Relaxed structures: amorphous SiO2/HfO2 with an oxide layer of 50% Li and 50% Te

Each slab has the added oxide between SiO2 below and HfO2 above. Learned potentials melted, quenched and relaxed it. DFT then relaxed only its middle, for up to 12 steps.

A slab (Hf24Li4O106Si24Te4), relaxed in r2SCAN:
162
Lattice="10.5 0 0 0 10.5 0 0 0 29" pbc="T T F"
O 8.869 8.301 5.401
O 10.175 5.834 5.522
O 6.502 7.397 5.648
O 0.759 0.532 5.658
O 0.396 3.266 5.704
O 6.655 10.052 5.651
O 6.299 2.237 5.787
O 8.28 4 5.802
O 0.887 8.255 5.963
Si 7.415 8.677 6.045
Si 10.03 7.358 6.089
Si 9.808 4.388 6.197
O 5.803 4.938 6.2
Si 6.811 3.659 6.394
Si 0.844 1.93 6.509
Si 6.358 0.833 6.632
Si 0.954 9.727 6.644
Si 6.037 6.415 6.843
O 2.39 1.992 7.072
O 4.859 0.7 7.348
O 2.43 9.941 7.312
O 7.738 0.859 7.531
O 4.779 7.23 7.485
O 10.222 1.77 7.708
O 9.678 7.114 7.652
O 7.6 8.695 7.688
O 10.159 9.803 7.666
Si 3.263 0.778 7.782
O 9.866 4.404 7.811
O 6.827 3.411 7.99
O 7.197 6.24 8.002
Si 9.21 0.554 8.178
Si 8.287 7.394 8.42
O 2.878 5.903 8.553
O 4.265 3.652 8.809
Si 3.914 7.117 8.828
O 2.888 8.337 8.955
O 1.582 3.678 9.149
Si 0.036 4.176 9.221
Si 5.818 3.343 9.262
O 2.941 0.502 9.399
Si 2.977 4.473 9.363
O 9.043 0.508 9.77
O 8.836 7.957 9.856
Si 2.417 9.507 9.942
O 5.865 1.888 9.97
O 0.053 5.605 9.985
O 9.578 3.244 10.131
O 4.791 7.293 10.211
O 0.819 9.257 10.171
O 6.265 4.501 10.261
O 5.548 9.824 10.556
Si 10.039 8.505 10.832
O 3.234 4.691 10.974
Si 5.898 0.789 11.159
Si 4.713 8.595 11.247
O 8.224 5.87 11.341
O 3.169 9.174 11.343
Si 8.898 0.511 11.382
Si 9.83 5.824 11.419
Si 9.334 3.203 11.748
Si 7 4.827 11.661
O 7.373 0.69 11.801
O 10.454 7.258 11.823
O 9.427 9.578 11.881
O 9.747 1.691 12.133
O 7.787 3.457 12.12
O 10.208 4.485 12.317
O 4.923 1.172 12.383
O 5.963 5.361 12.693
O 5.169 8.32 12.742
Te 2.734 4.495 12.823
O 4.083 3.369 13.496
O 3.432 6.022 13.477
Si 4.603 1.838 13.835
Hf 5.433 6.761 14.053
Li 3.91 9.373 14.34
O 7.395 7.286 14.412
O 3.45 0.966 14.528
Te 0.167 8.63 14.55
O 5.892 2.047 14.797
O 0.818 10.361 14.777
O 1.582 7.665 15.239
O 9.044 5.045 15.343
O 4.407 7.832 15.4
O 6.082 5.428 15.595
O 8.422 2.116 15.841
Te 7.131 0.769 15.966
Li 6.3 3.595 16.004
Te 7.743 6.283 16.015
Hf 2.072 0.874 16.116
O 9.533 8.604 16.06
O 0.976 2.893 16.269
O 2.982 9.79 16.701
Hf 9.569 3.62 16.751
Hf 2.99 7.811 16.816
O 3.16 5.705 17.305
O 6.208 1.555 17.426
O 3.196 1.999 17.447
O 7.708 4.567 17.409
O 0.599 0.383 17.601
O 8.076 10.36 17.578
Hf 2.19 3.906 17.694
O 0.32 5.053 17.672
Hf 9.894 9.247 17.926
O 1.102 7.979 18.06
O 4.139 7.81 18.548
O 8.871 2.649 18.637
O 3.945 3.82 18.933
O 9.265 7.8 19.094
Hf 7.554 1.103 19.174
Hf 4.396 1.898 19.175
O 1.244 3.105 19.201
Hf 4.095 5.949 19.183
Hf 0.348 6.435 19.178
Hf 7.593 4.265 19.33
Hf 0.769 1.296 19.39
O 6.284 2.735 19.584
Li 4.131 9.384 19.55
O 5.741 0.196 19.765
O 9.439 0.178 19.772
O 2.573 0.488 19.786
O 6.026 5.532 19.771
O 2.204 5.682 19.826
O 9.273 5.259 19.89
Li 7.668 7.738 19.946
O 0.616 1.509 21.455
O 4.119 1.504 21.454
O 7.624 1.508 21.459
O 0.62 6.76 21.467
O 4.122 6.755 21.464
O 7.627 6.757 21.463
O 4.125 9.477 21.649
O 0.623 4.232 21.663
O 4.119 4.228 21.653
O 7.624 4.231 21.658
O 0.624 9.479 21.655
O 7.628 9.48 21.653
Hf 2.374 0.094 21.935
Hf 5.875 0.095 21.938
Hf 9.375 0.099 21.941
Hf 5.872 5.345 21.944
Hf 2.372 5.346 21.951
Hf 9.374 5.349 21.951
Hf 0.621 2.757 23.045
Hf 4.12 2.757 23.04
Hf 7.622 2.759 23.045
Hf 0.624 8.013 23.05
Hf 4.125 8.011 23.045
Hf 7.626 8.011 23.046
O 2.369 1.464 23.406
O 5.871 1.464 23.411
O 9.372 1.466 23.416
O 2.374 6.718 23.421
O 5.877 6.715 23.416
O 9.373 6.719 23.425
O 2.373 3.905 23.478
O 5.868 3.906 23.468
O 9.371 3.908 23.477
O 2.377 9.16 23.468
O 5.875 9.157 23.466
O 9.375 9.162 23.473

A slab (Hf24Li4O106Si24Te4), relaxed in r2SCAN:
162
Lattice="10.5 0 0 0 10.5 0 0 0 29" pbc="T T F"
O 4.819 0.511 5.435
O 2.461 5.691 5.598
O 5.513 8.206 5.587
O 7.657 6.452 5.74
O 1.726 8.403 5.702
O 7.354 10.024 5.703
O 10.147 10.12 5.675
O 2.208 0.648 5.763
O 3.628 3.132 5.789
O 5.112 5.533 5.775
O 10.402 6.494 5.969
Si 5.764 9.775 6.03
Si 3.611 1.467 6.111
Si 3.704 4.766 6.201
Si 6.106 6.777 6.178
Si 1.471 6.856 6.236
Si 1.202 9.896 6.181
Si 8.765 9.824 6.519
Si 8.962 6.721 6.711
O 8.879 8.307 7.115
O 5.441 9.821 7.637
O 8.666 0.412 7.709
O 3.866 1.414 7.712
O 3.632 4.993 7.822
O 1.766 6.825 7.845
O 6.324 6.992 7.784
O 1.096 9.805 7.786
O 8.414 3.063 7.857
O 8.94 5.704 7.99
Si 5.03 0.634 8.528
Si 7.987 1.631 8.506
O 6.371 1.542 8.579
Si 3.048 6.274 8.667
Si 8.961 4.293 8.787
O 4.09 7.516 8.865
O 0.04 3.918 9.147
Si 5.65 7.213 9.244
O 0.689 1.327 9.338
Si 1.18 10.283 9.28
Li 0.841 7.078 9.725
O 2.695 10.122 9.686
O 5.834 5.711 9.926
O 4.767 0.469 10.072
O 8.529 1.461 10.05
Si 0.714 2.772 10.064
O 2.399 6.071 10.116
O 8.166 4.496 10.164
O 6.167 8.451 10.176
O 2.233 3.233 10.338
O 0.382 9.215 10.277
Si 6.727 4.729 10.894
Si 3.412 0.133 11.091
O 6.146 3.179 11.122
Si 9.173 1.501 11.545
O 10.397 2.591 11.464
Li 3.15 7.163 11.492
Si 5.808 9.253 11.613
Te 3.403 3.466 11.807
O 4.181 9.358 11.825
O 1.901 0.087 11.942
O 6.446 0.266 11.916
O 3.717 1.639 11.853
Si 0.591 9.678 11.88
O 9.761 0.099 12.145
Si 6.461 1.907 12.225
O 6.921 5.541 12.273
O 4.382 6.305 12.402
O 8.066 2.094 12.564
O 6.353 8.173 12.701
O 0.825 8.378 12.802
Si 5.827 6.62 12.937
O 2.115 3.42 13.212
O 5.59 2.396 13.477
O 0.841 5.873 13.456
Te 0.543 4.01 14.13
Si 0.661 7.37 14.121
O 5.922 6.39 14.538
O 9.623 7.635 14.572
O 0.53 2.12 15.183
O 4.213 4.438 15.287
O 3.319 1.349 15.365
Hf 5.016 2.434 15.393
Li 2.788 5.907 15.432
O 1.657 7.556 15.369
Si 5.544 5.296 15.614
Te 8.835 9.079 15.593
Li 7.856 2.519 15.69
O 1.395 4.536 15.673
O 6.506 1.176 15.809
O 6.64 4.08 15.822
O 7.471 7.892 15.927
Te 1.718 1.12 16.307
O 10.238 8.973 16.926
O 5.453 6 17.121
O 2.241 2.549 17.513
O 5.165 2.582 17.495
O 0.182 6.098 17.542
O 2.748 6.104 17.467
O 2.623 9.451 17.516
O 7.982 9.737 17.545
O 7.934 2.554 17.621
Hf 1.433 7.828 17.582
O 5.465 9.52 17.588
Hf 1.449 4.523 17.737
Hf 6.542 0.77 17.816
O 7.848 5.967 17.799
Hf 6.703 7.846 17.83
Hf 6.709 4.25 18.008
O 10.355 0.845 18.671
O 10.393 4.067 18.919
Hf 3.936 9.549 19.018
Hf 9.398 9.617 19.039
Hf 3.83 2.42 19.098
Hf 4.036 6.066 19.072
Hf 9.352 6.1 19.068
Hf 9.244 2.411 19.153
O 5.201 7.664 19.21
O 0.023 7.931 19.211
O 5.142 0.84 19.285
O 5.18 4.369 19.283
O 2.625 4.306 19.45
O 2.663 7.742 19.485
O 7.97 7.882 19.464
O 2.701 0.788 19.568
O 7.893 0.772 19.569
O 7.959 4.23 19.615
O 3.828 2.534 21.179
O 9.08 2.534 21.197
O 3.823 6.032 21.178
O 9.076 6.037 21.196
O 3.829 9.547 21.18
O 9.084 9.544 21.197
O 1.298 2.534 21.383
O 6.554 2.536 21.389
O 1.295 6.033 21.379
O 6.55 6.038 21.382
O 1.301 9.536 21.384
O 6.555 9.539 21.388
Hf 2.416 0.786 21.665
Hf 7.67 0.787 21.682
Hf 2.412 4.284 21.662
Hf 7.666 4.287 21.678
Hf 2.41 7.785 21.661
Hf 7.665 7.787 21.679
Hf 5.075 2.535 22.769
Hf 10.332 2.531 22.779
Hf 5.074 6.035 22.767
Hf 10.33 6.032 22.778
Hf 5.078 9.539 22.767
Hf 10.335 9.534 22.779
O 3.784 0.791 23.14
O 3.781 4.287 23.136
O 3.781 7.788 23.13
O 0.982 0.783 23.2
O 6.224 0.786 23.201
O 9.038 0.786 23.158
O 0.977 4.283 23.197
O 6.22 4.289 23.197
O 9.034 4.285 23.152
O 0.977 7.78 23.195
O 6.22 7.786 23.198
O 9.035 7.787 23.153

A slab (Hf24Li4O106Si24Te4), relaxed in r2SCAN:
162
Lattice="10.5 0 0 0 10.5 0 0 0 29" pbc="T T F"
O 3.032 5.545 5.381
O 1.016 7.548 5.416
O 3.666 2.724 5.458
O 10.329 9.98 5.607
O 8.821 7.913 5.683
O 4.324 0.111 5.843
O 6.169 8.656 5.806
O 1.853 0.997 5.989
O 6.963 6.157 6.046
O 3.54 8.05 6.044
O 9.912 2.078 6.103
Si 3.625 4.202 6.148
Si 2.386 6.914 6.063
Si 10.304 8.427 6.085
Si 3.38 1.358 6.31
Si 7.364 7.682 6.35
Si 0.332 0.782 6.425
Si 4.714 9.126 6.388
O 7.902 3.769 6.535
O 5.187 4.408 6.515
O 10.488 4.592 6.827
Si 6.7 4.818 6.892
Si 9.413 3.357 6.97
O 2.556 3.998 7.371
O 1.871 6.428 7.547
O 10.494 8.426 7.715
Si 1.29 4.928 7.783
O 3.558 1.579 7.917
O 7.48 7.823 7.949
O 0.295 0.471 8.028
O 4.841 9.188 7.989
O 9.469 2.91 8.531
O 6.757 5.049 8.504
Si 10.331 9.633 8.804
O 4.723 3.605 9.131
Si 4.058 2.145 9.292
O 1.11 4.65 9.341
Si 7.561 8.455 9.432
O 8.826 9.453 9.411
Si 4.955 9.888 9.446
O 5.134 0.991 9.681
Si 6.144 4.234 9.739
O 0.828 9.435 10.035
O 6.359 9.373 9.983
Si 8.954 2.907 10.09
O 7.31 3.141 10.129
O 2.765 2.036 10.256
O 3.664 9.442 10.343
O 7.45 7.267 10.534
Li 2.024 0.175 10.658
O 9.27 1.522 10.871
O 9.694 4.094 10.919
Si 0.723 4.685 10.918
O 5.949 5.223 10.986
O 0.846 6.165 11.465
Si 6.232 6.728 11.512
O 4.728 7.394 11.5
Si 2.901 2.601 11.816
O 1.701 3.704 11.835
Te 0.141 8.083 11.752
Si 3.634 8.574 11.756
O 4.389 3.11 12.034
O 2.068 8.361 12.196
Si 9.396 0.954 12.449
Te 6.22 1.997 12.503
O 10.004 9.954 12.493
O 2.722 1.161 12.614
O 4.271 9.545 12.878
O 6.82 6.903 13.006
O 7.886 1.062 13.098
O 10.418 1.949 13.231
O 6.696 3.603 13.346
O 9.666 7.234 13.359
Si 3.716 0.365 13.675
O 5.137 1.244 13.903
Te 0.463 3.292 14.532
Te 8.035 7.151 14.467
Si 6.531 4.292 14.845
O 5.241 5.309 14.929
O 7.891 5.278 14.868
O 2.077 2.553 14.984
O 3.259 10.498 15.126
O 6.167 7.733 15.602
Li 4.878 1.84 15.729
Li 4.505 9.183 15.771
Li 1.733 0.788 15.888
O 9.923 2.585 15.868
O 6.389 3.091 15.872
Si 4.97 6.613 15.876
O 3.543 7.364 15.893
O 5.303 6.303 17.432
O 4.644 1.377 17.526
O 1.334 1.422 17.633
O 1.1 6.728 17.628
O 8.331 6.734 17.614
O 1.177 9.224 17.621
O 8.21 1.485 17.681
O 1.283 3.93 17.74
O 4.751 9.017 17.701
O 8.276 9.208 17.725
O 4.649 3.847 17.825
O 8.254 3.968 17.782
Hf 2.797 7.946 17.817
Hf 6.545 2.709 17.964
Hf 9.96 2.665 17.952
Hf 6.623 7.926 18.025
Hf 2.969 2.665 18.145
Hf 9.977 7.914 18.133
Hf 4.729 0.037 19.147
O 3.109 6.453 19.122
Hf 1.25 0.082 19.201
Hf 8.219 0.131 19.191
Hf 1.24 5.32 19.178
Hf 4.813 5.274 19.219
Hf 8.269 5.344 19.221
O 6.417 1.214 19.396
O 10.012 1.212 19.407
O 3.02 1.224 19.541
O 6.537 6.527 19.505
O 6.506 3.961 19.648
O 10.022 3.968 19.64
O 9.994 6.493 19.553
O 2.939 9.178 19.569
O 6.5 9.216 19.634
O 2.961 3.986 19.717
O 10.027 9.206 19.683
O 1.24 5.104 21.336
O 4.75 5.104 21.332
O 8.246 5.103 21.335
O 1.244 10.357 21.335
O 4.751 10.359 21.33
O 8.254 10.353 21.339
O 1.244 2.58 21.524
O 4.747 2.583 21.525
O 8.245 2.576 21.525
O 1.249 7.832 21.527
O 4.753 7.834 21.515
O 8.255 7.829 21.527
Hf 2.995 3.7 21.817
Hf 6.498 3.7 21.819
Hf 9.994 3.699 21.817
Hf 3.002 8.951 21.813
Hf 6.505 8.952 21.814
Hf 10.001 8.952 21.825
Hf 1.247 1.115 22.916
Hf 4.749 1.117 22.914
Hf 8.247 1.115 22.92
Hf 1.245 6.366 22.916
Hf 4.748 6.369 22.909
Hf 8.247 6.364 22.917
O 2.996 2.268 23.344
O 6.496 2.269 23.349
O 9.995 2.267 23.345
O 2.996 5.08 23.282
O 6.499 5.078 23.288
O 9.996 5.075 23.288
O 3.002 7.518 23.338
O 6.496 7.519 23.339
O 3.003 10.327 23.281
O 6.499 10.328 23.283
O 10.002 10.327 23.296
O 9.998 7.517 23.352

A slab (Hf24Li4O106Si24Te4), relaxed in r2SCAN:
162
Lattice="10.5 0 0 0 10.5 0 0 0 29" pbc="T T F"
O 9.397 2.346 5.375
O 0.727 4.237 5.409
O 8.346 4.826 5.382
O 1.41 1.772 5.845
Si 9.644 3.925 5.777
O 10.32 10.194 5.866
O 6.551 6.678 5.989
O 3.377 3.662 6.053
Si 10.37 1.303 6.161
Si 1.814 3.294 6.255
O 2.364 9.515 6.37
Si 7.235 5.285 6.499
O 6.019 4.172 6.644
O 4.699 8.564 6.594
Si 0.819 9.331 6.821
O 4.219 6.012 6.914
Si 4.443 4.417 7.036
Si 5.361 7.169 6.981
O 0.429 7.787 7.149
O 9.6 4.135 7.364
Si 3.451 9.07 7.498
O 9.992 1.498 7.743
O 1.483 3.366 7.853
O 7.773 5.666 8.008
O 2.749 7.837 8.336
O 0.869 9.965 8.321
Si 0.24 4.218 8.483
Si 1.226 7.245 8.498
O 5.928 7.349 8.509
O 4.053 10.207 8.501
O 4.112 3.984 8.561
O 0.948 5.666 8.594
Si 10.428 0.563 8.996
Si 7.256 6.721 9.189
O 8.06 8.043 9.68
O 9.194 10.346 9.682
O 6.091 1.033 9.759
Li 4.156 7.425 9.83
O 0.595 7.82 9.835
Si 4.731 0.298 9.857
O 10.009 3.815 9.872
Si 3.558 4.378 10.04
O 0.841 1.349 10.052
O 3.552 1.26 10.345
O 3.383 5.912 10.256
O 2.267 3.447 10.507
Li 6.178 2.587 10.648
O 6.782 6.009 10.555
Si 8.567 9.246 10.665
Si 2.164 1.851 10.817
O 4.715 9.485 10.986
O 4.703 3.769 11.112
Si 9.591 3.56 11.422
Si 0.602 8.042 11.412
O 7.601 10.168 11.623
O 9.2 1.99 11.687
O 8.155 4.258 11.723
O 9.585 8.537 11.719
O 1.505 9.336 11.714
Si 7.202 5.52 12.061
O 1.077 6.703 12.149
O 2.074 1.317 12.366
O 0.297 4.137 12.364
Si 8.105 1.03 12.466
Si 4.485 4.286 12.652
O 6.835 2.037 12.809
O 2.997 4.911 12.859
O 5.809 5.23 12.87
Si 1.385 5.294 12.905
O 8.104 6.564 12.869
Te 5.008 9.172 12.883
Si 1.888 10.301 12.969
O 3.234 9.435 13.489
O 5.324 0.31 13.722
O 4.6 3.019 13.673
O 8.705 0.441 13.787
Si 5.729 1.875 14.035
O 0.918 10.368 14.202
O 1.022 5.517 14.442
Te 8.478 7.574 14.51
O 6.757 8.094 14.725
Hf 10.109 1.215 15
O 8.919 2.981 15.021
O 0.976 2.668 15.399
Hf 10.349 4.251 15.476
O 5.88 2.015 15.621
O 8.759 6.016 15.588
Li 4.354 3.74 15.922
Li 7.405 3.39 16.126
O 4.715 5.628 16.136
O 9.532 0.287 16.56
Te 3.111 6.926 16.622
O 4.592 8.029 17.175
O 10.312 4.593 17.409
O 10.301 7.534 17.511
O 4.038 2.93 17.641
O 7.231 4.919 17.551
O 2.227 8.423 17.592
O 7.346 7.507 17.748
O 7.367 2.387 17.75
Hf 5.694 6.25 17.824
Hf 5.503 1.447 17.869
Hf 8.952 6.179 17.891
Hf 8.809 0.954 18.249
Te 2.102 1.057 18.174
O 0.275 1.885 18.286
O 3.541 6.048 18.311
O 6.889 10.441 18.363
O 4.071 0.098 18.473
Hf 0.367 8.491 19.134
Hf 3.602 8.661 19.131
Hf 0.127 3.698 19.299
Hf 7.234 3.733 19.318
Hf 3.644 4.023 19.34
Hf 7.416 8.745 19.316
O 9.23 9.847 19.297
O 1.657 10.145 19.331
O 5.525 4.938 19.445
O 1.791 4.655 19.494
O 8.962 4.856 19.521
O 5.494 7.802 19.642
O 2.396 2.193 19.664
O 5.598 2.29 19.698
O 8.878 2.317 19.819
O 9.023 7.409 19.753
O 2.006 7.581 19.895
O 0.25 3.448 21.413
O 3.756 3.444 21.411
O 7.256 3.446 21.412
O 0.248 8.7 21.425
O 3.755 8.696 21.423
O 7.256 8.698 21.424
O 0.257 0.92 21.612
O 3.757 0.918 21.608
O 7.258 0.918 21.612
O 0.258 6.173 21.619
O 3.758 6.171 21.615
O 7.259 6.171 21.616
Hf 2.007 2.034 21.894
Hf 5.509 2.033 21.894
Hf 9.007 2.036 21.897
Hf 2.007 7.286 21.908
Hf 5.509 7.285 21.908
Hf 9.007 7.289 21.912
Hf 0.258 4.697 23
Hf 3.758 4.696 22.997
Hf 7.259 4.695 23
Hf 0.256 9.953 23.007
Hf 3.757 9.951 23.003
Hf 7.257 9.951 23.006
O 2.008 0.598 23.425
O 5.506 0.598 23.426
O 9.008 0.6 23.428
O 2.006 3.403 23.365
O 5.507 3.402 23.366
O 9.006 3.403 23.372
O 2.011 5.843 23.431
O 5.508 5.842 23.43
O 9.009 5.844 23.432
O 2.005 8.657 23.378
O 5.506 8.656 23.38
O 9.005 8.657 23.386

A slab (Hf24Li4O106Si24Te4), relaxed in r2SCAN:
162
Lattice="10.5 0 0 0 10.5 0 0 0 29" pbc="T T F"
O 6.332 1.3 5.332
O 9.19 0.723 5.353
O 3.861 0.31 5.496
O 1.359 10.039 5.579
O 3.289 8.157 5.759
O 3.444 5.372 5.912
Si 7.74 1.018 6.107
Si 2.856 9.693 6.142
Si 10.483 0.13 6.224
Si 4.929 1.329 6.186
O 4.402 2.863 6.266
Si 3.821 6.833 6.538
O 5.456 6.79 6.556
O 7.414 4.981 6.825
O 1.947 3.514 6.911
Si 3.469 4.04 6.862
O 8.003 7.577 6.922
O 7.447 10.14 6.889
O 0.426 1.409 7.094
O 7.867 2.301 7.093
O 9.841 3.925 7.06
O 9.927 9.384 7.098
Si 6.879 6.454 7.25
Si 0.567 2.962 7.486
Si 8.284 3.799 7.521
Si 8.409 9.022 7.527
O 5.157 0.792 7.72
O 3.045 9.826 7.772
O 3.082 6.84 8.017
O 3.98 4.497 8.367
O 5.314 8.679 8.54
Si 4.472 10.071 8.545
O 6.716 6.516 8.869
O 0.556 2.949 9.104
O 8.104 3.951 9.113
O 8.279 9.181 9.119
Si 3.325 5.734 9.166
Si 5.637 7.431 9.646
O 4.107 0.266 9.982
O 2.054 5.208 9.962
O 4.377 6.512 10.118
O 2.605 2.667 10.443
Si 1.218 3.809 10.372
O 0.176 9.117 10.421
Si 9.03 9.276 10.541
Si 8.66 4.258 10.596
O 10.201 4.611 10.592
Si 3.534 1.471 10.949
O 6.269 7.783 11.091
O 8.537 0.186 11.175
O 7.8 5.466 11.321
O 8.417 2.878 11.472
O 0.218 1.463 11.641
O 8.695 8.06 11.552
O 2.629 8.391 11.68
Si 0.991 8.471 11.665
O 4.83 1.972 11.82
Si 9.106 1.507 11.921
O 0.602 6.907 11.891
Si 7.507 6.992 11.89
O 2.658 0.59 12.055
O 1.365 4.018 12.131
Si 1.194 0.727 12.698
Te 1.794 5.689 12.909
O 0.657 9.611 12.897
Te 3.897 8.874 13.093
Si 4.96 2.361 13.398
O 7.227 6.824 13.441
O 9.037 1.337 13.525
Li 6.95 4.833 13.536
O 3.517 3.037 13.784
O 6.179 3.196 13.894
O 4.097 7.253 13.921
O 1.271 1.625 14.05
O 4.971 0.814 14.192
O 0.742 6.775 14.365
O 2.671 9.416 14.445
Si 2.135 2.907 14.589
O 1.42 4.431 14.608
Li 7.005 8.118 14.697
O 7.519 10.312 14.836
Si 8.964 0.68 14.989
Hf 0.913 8.629 15.155
O 10.01 10.009 15.35
Te 5.987 0.432 15.747
Li 3.94 7.657 15.833
O 5.571 9.096 15.971
O 2.416 2.682 16.137
O 8.869 1.744 16.155
O 9.359 4.456 16.233
Hf 0.342 5.633 16.155
O 2.116 7.813 16.522
O 10.029 7.444 16.615
Hf 9.245 3.075 17.678
O 1.159 4.839 17.81
O 4.361 7.236 17.83
O 7.574 9.908 17.811
O 4.131 1.946 17.926
O 7.458 7.34 17.895
O 0.484 2.018 17.982
Hf 2.226 3.13 18.016
O 4.023 9.76 18.018
O 7.365 2.332 18.142
Hf 9.201 8.603 18.129
O 0.595 9.512 18.053
Hf 5.852 8.698 18.214
Te 5.549 3.366 18.266
Hf 2.426 8.592 18.336
O 3.741 4.365 18.709
O 8.947 4.714 18.942
O 6.033 4.914 19.437
Hf 0.501 0.639 19.499
Hf 4.006 0.683 19.52
Hf 7.629 0.771 19.477
Hf 7.714 6.096 19.464
Hf 4.225 6.153 19.477
Li 0.215 5.733 19.661
O 9.257 10.062 19.668
O 5.852 10.185 19.676
O 2.475 7.225 19.813
O 9.326 7.389 19.788
O 2.287 10.098 19.817
O 2.303 2.141 19.873
O 9.304 2.062 19.892
O 5.634 2.279 19.907
O 5.826 7.451 19.946
O 0.572 0.986 21.575
O 4.069 0.987 21.577
O 7.571 0.986 21.576
O 0.573 6.237 21.58
O 4.07 6.236 21.581
O 7.568 6.238 21.58
O 0.57 3.508 21.768
O 4.07 3.508 21.773
O 7.571 3.508 21.771
O 0.57 8.758 21.771
O 4.073 8.761 21.77
O 7.569 8.758 21.774
Hf 2.319 2.39 22.061
Hf 5.82 2.391 22.061
Hf 9.32 2.39 22.061
Hf 2.321 7.641 22.064
Hf 5.819 7.639 22.067
Hf 9.32 7.64 22.065
Hf 0.571 4.974 23.159
Hf 4.069 4.974 23.162
Hf 7.57 4.974 23.16
Hf 0.571 10.225 23.157
Hf 4.072 10.225 23.158
Hf 7.571 10.224 23.159
O 2.319 1.014 23.533
O 5.821 1.008 23.528
O 9.32 1.01 23.529
O 2.32 6.265 23.536
O 5.817 6.259 23.536
O 9.32 6.261 23.534
O 2.317 3.823 23.587
O 5.821 3.819 23.59
O 9.321 3.821 23.588
O 2.321 9.074 23.587
O 5.819 9.068 23.595
O 9.321 9.07 23.591

A slab (Hf24Li4O106Si24Te4), relaxed in r2SCAN:
162
Lattice="10.5 0 0 0 10.5 0 0 0 29" pbc="T T F"
O 3.067 4.83 5.344
O 4.667 7.1 5.412
O 5.625 4.54 5.464
O 2.52 8.545 5.539
O 5.421 1.825 5.725
O 1.335 2.779 5.754
O 0.708 10.421 5.797
Si 4.436 5.567 5.858
O 0.04 7.7 5.874
O 4.965 9.688 5.857
O 9.241 5.176 5.985
Si 4.02 8.399 6.149
O 3.071 0.876 6.245
O 7.597 3.036 6.223
Si 5.995 3.208 6.329
Si 1.106 8.886 6.257
Si 1.522 1.25 6.359
Si 2.011 4.146 6.386
Si 4.64 0.647 6.491
Si 10.241 6.297 6.652
O 1.077 5.396 6.84
Si 8.636 4.002 6.954
O 4.352 5.691 7.479
O 9.753 3.099 7.695
O 2.792 3.655 7.739
O 3.855 8.33 7.778
O 1.115 1.322 7.904
O 5.402 3.393 7.853
O 1.316 8.785 7.883
O 5.012 0.699 8.075
O 7.817 4.798 8.11
O 9.558 6.74 8.071
Si 4.153 4.334 8.338
O 8.075 9.205 8.382
Si 10.461 2.067 8.713
Si 2.661 8.774 8.801
Si 8.626 5.834 9.04
O 9.179 1.119 9.176
Li 6.721 8.315 9.165
Si 8.247 10.271 9.509
Si 4.997 0.401 9.624
O 3.583 9.949 9.727
O 9.69 4.883 9.789
O 4.118 4.393 9.925
O 0.639 2.805 10.008
O 2.325 7.702 9.991
O 6.493 10.354 10.024
O 7.56 6.376 10.153
O 4.801 1.825 10.402
Si 4.944 3.372 10.899
O 6.451 4.006 10.948
O 8.914 9.728 10.889
O 1.323 5.502 11.088
Te 0.001 4.144 11.269
Si 1.559 7.123 11.307
Si 7.215 5.356 11.466
O 0.142 7.85 11.577
O 1.029 10.352 11.581
Si 10.25 9.469 11.779
Li 2.72 0.403 11.882
O 8.616 4.914 12.166
O 4.221 3.411 12.328
O 6.188 6.207 12.403
O 2.477 7.154 12.643
O 4.022 0.928 13.339
O 9.609 9.59 13.301
Si 4.569 2.401 13.576
O 6.226 2.55 13.689
Te 6.271 7.149 14.117
O 8.569 1.478 14.153
Si 2.886 7.332 14.2
O 4.384 7.988 14.223
O 8.282 6.727 14.284
Si 9.097 10.481 14.504
Te 9.488 5.377 14.608
Si 7.464 2.54 14.705
Li 3.939 10.163 14.66
O 3.953 3.14 14.877
O 1.935 8.466 14.875
O 8.255 3.962 14.999
O 5.704 5.583 15.014
O 2.859 5.975 15.104
O 7.846 9.702 15.232
O 10.289 0.149 15.593
Hf 4.168 4.741 15.944
O 6.901 2.168 16.175
O 9.886 5.984 16.312
Hf 1.378 9.693 16.28
O 2.896 0.375 16.404
O 6.627 7.682 16.507
Si 7.55 9.005 16.645
Te 10.095 2.111 17.499
O 4.124 3.269 17.54
O 8.868 8.669 17.543
O 1.353 3.086 17.747
O 6.704 9.949 17.669
O 4.733 5.607 17.822
O 1.218 8.5 17.894
O 0.864 0.673 18.029
Hf 6.605 1.557 17.999
O 8.596 0.991 18.149
Hf 2.933 1.674 18.072
O 1.278 5.854 18.194
Hf 10.065 6.898 18.215
O 4.762 0.872 18.338
O 8.104 6.061 18.306
Li 2.941 6.846 18.437
Hf 6.124 6.977 18.393
O 4.391 8.123 18.571
O 9.695 3.257 19.001
O 6.591 3.26 19.079
Hf 4.566 4.229 19.412
Hf 1.31 4.375 19.461
Hf 4.947 9.72 19.518
Hf 8.289 9.68 19.464
Hf 8.125 4.55 19.578
Hf 0.966 9.683 19.584
O 6.693 8.378 19.734
O 2.896 0.027 19.817
O 2.954 2.96 19.768
O 9.928 8.307 19.764
O 6.646 0.464 20.017
O 3.044 5.528 19.999
O 6.286 5.587 20.016
O 9.999 5.551 19.995
O 9.955 0.342 20.11
O 1.229 4.417 21.655
O 4.726 4.415 21.656
O 8.226 4.416 21.654
O 1.227 9.667 21.653
O 4.726 9.665 21.654
O 8.227 9.666 21.652
O 1.229 1.694 21.848
O 4.728 1.693 21.849
O 8.227 1.693 21.847
O 1.228 6.943 21.848
O 8.229 6.942 21.847
O 4.728 6.942 21.851
Hf 2.977 0.58 22.138
Hf 6.477 0.58 22.137
Hf 9.978 0.581 22.136
Hf 2.977 5.829 22.14
Hf 6.477 5.829 22.139
Hf 9.978 5.83 22.139
Hf 1.228 3.165 23.237
Hf 4.728 3.165 23.239
Hf 8.228 3.165 23.238
Hf 1.228 8.417 23.238
Hf 4.729 8.415 23.239
Hf 8.228 8.416 23.235
O 2.975 4.46 23.614
O 6.477 4.461 23.614
O 9.977 4.459 23.611
O 2.975 9.71 23.612
O 6.478 9.711 23.611
O 9.976 9.71 23.609
O 2.979 2.018 23.662
O 6.478 2.02 23.662
O 9.977 2.018 23.661
O 2.978 7.269 23.664
O 6.479 7.271 23.661
O 9.978 7.269 23.663
